Relaxed point defects in YMoS3 (P-31m)

Each is one defect in a periodic cell, named by the atoms that it adds and removes. Nearby atoms may have rearranged, and its site needn't be the most stable one. Unless it was free, the lattice is the bulk crystal's, which may come from another functional.

One Mo vacancy (Mo11S36Y12), relaxed in r2SCAN:
59
Lattice="-10.0304 -5.791 0 10.0304 -5.791 0 -20.0607 0 13.2639" pbc="T T T"
Mo 3.343 -5.791 1.013
Mo -3.343 -5.791 1.063
S -0.973 -9.897 1.217
S -8.084 -5.791 1.217
S -0.973 -1.685 1.217
S -4.471 -7.745 1.603
S 2.214 -7.747 1.555
S -1.088 -5.791 1.603
S 5.602 -5.791 1.555
S -4.471 -3.838 1.603
S 2.214 -3.835 1.555
S -8.9 -7.75 4.943
S -2.214 -7.748 4.948
S -12.292 -5.791 4.943
S -5.603 -5.791 4.948
S -8.9 -3.832 4.943
S -2.214 -3.834 4.948
S -5.56 -9.63 4.952
S 1.089 -5.791 4.952
S -5.56 -1.952 4.952
Mo -16.717 -5.791 5.501
Mo -10.03 -5.791 5.463
Mo -3.343 -5.791 5.485
Y -10.03 -9.649 6.581
Y -13.372 -7.72 6.581
Y -6.689 -7.721 6.581
Y -13.372 -3.862 6.581
Y -6.689 -3.861 6.581
Y -10.03 -1.933 6.581
Mo -16.717 -5.791 7.694
Mo -10.03 -5.791 7.661
Mo -3.343 -5.791 7.676
S -14.503 -9.627 8.212
S -17.848 -7.75 8.221
S -11.156 -7.741 8.223
S -21.146 -5.791 8.212
S -14.456 -5.791 8.221
S -7.779 -5.791 8.223
S -17.848 -3.832 8.221
S -11.156 -3.841 8.223
S -14.503 -1.955 8.212
S -22.282 -7.735 11.557
S -15.586 -7.75 11.576
S -25.649 -5.791 11.557
S -18.979 -5.791 11.576
S -22.282 -3.847 11.557
S -15.586 -3.832 11.576
S -19.047 -9.827 11.715
S -12.057 -5.791 11.715
S -19.047 -1.755 11.715
Mo -23.404 -5.791 12.127
Mo -16.717 -5.791 12.086
Mo -10.03 -5.791 12.83
Y -23.374 -9.638 13.233
Y -26.751 -7.689 13.233
Y -20.087 -7.74 13.233
Y -26.751 -3.893 13.233
Y -20.087 -3.842 13.233
Y -23.374 -1.944 13.233
